Relaxed surfaces of TbPtP (P-6m2)

Miller indices refer to the conventional cell with roughly a = 4.0 Å, c = 3.8 Å. A slab's termination, or an adsorbate's site, needn't be the most stable one. Unless it was free, the lattice is the bulk crystal's, which may come from another functional.

A (10-11) slab with CH3 added as an adsorbate (CH3P6Pt6Tb6), relaxed in RPBE with the first 10 atoms held:
22
Lattice="2.0781 5.3557 0 -6.2343 5.3557 0 0 0 21.599" pbc="T T F"
P -4.156 5.646 6.594
P 0 5.646 6.594
Tb -2.078 3.523 7.004
Tb -4.156 8.878 7.004
Pt 0 1.227 7.275
Pt -2.078 6.582 7.275
P 0 2.792 9.105
P -2.078 8.148 9.105
Tb -4.156 5.873 9.55
Tb 0 5.873 9.55
Pt -2.068 3.677 9.982
Pt -4.154 9.033 9.986
P -4.077 10.49 11.9
P -2.195 5.06 11.96
Tb -2.1 8.216 12.044
Tb 0.029 2.742 12.068
Pt -0.04 5.856 12.375
Pt -4.085 6.154 12.77
C -5.041 7.387 14.303
H -4.91 8.49 14.302
H 0.109 1.803 14.429
H -4.576 7.048 15.238

A (10-11) slab with CH3 added as an adsorbate (CH3P6Pt6Tb6), relaxed in RPBE with the first 10 atoms held:
22
Lattice="2.0781 5.3557 0 -6.2343 5.3557 0 0 0 21.599" pbc="T T F"
P -4.156 5.646 6.594
P 0 5.646 6.594
Tb -2.078 3.523 7.004
Tb -4.156 8.878 7.004
Pt 0 1.227 7.275
Pt -2.078 6.582 7.275
P 0 2.792 9.105
P -2.078 8.148 9.105
Tb -4.156 5.873 9.55
Tb 0 5.873 9.55
Pt -2.073 3.669 9.991
Pt -4.159 9.036 9.975
P -4.068 10.518 11.866
Tb 0.025 2.762 12.048
P -2.174 5.012 11.991
Tb -2.125 8.216 12.072
Pt -0.028 5.877 12.373
Pt -4.121 6.134 12.692
C -4.22 7.694 14.221
H 1.142 3.026 14.314
H -3.37 8.399 14.362
H -4.242 7.084 15.138

A (10-11) slab with CH3 added as an adsorbate (CH3P6Pt6Tb6), relaxed in RPBE with the first 10 atoms held:
22
Lattice="2.0781 5.3557 0 -6.2343 5.3557 0 0 0 21.599" pbc="T T F"
Pt -4.156 5.872 6.675
Pt 0 5.872 6.675
P -2.078 4.956 7.034
P -4.156 10.311 7.034
Tb 0 2.713 7.072
Tb -2.078 8.069 7.072
Pt -2.078 3.599 9.105
Pt -4.156 8.954 9.105
Tb -4.156 5.873 9.55
Tb 0 5.873 9.55
P -0.001 2.644 9.964
P -2.077 8.053 10.017
Pt -2.119 6.447 11.843
Pt 0.038 1.098 11.85
Tb -4.208 8.776 12.031
Tb -2.021 3.393 12.052
P -0.003 5.526 12.523
P -4.156 5.599 12.772
C -4.143 5.779 14.668
H -4.126 6.834 14.979
H -5.047 5.318 15.091
H -3.249 5.291 15.084
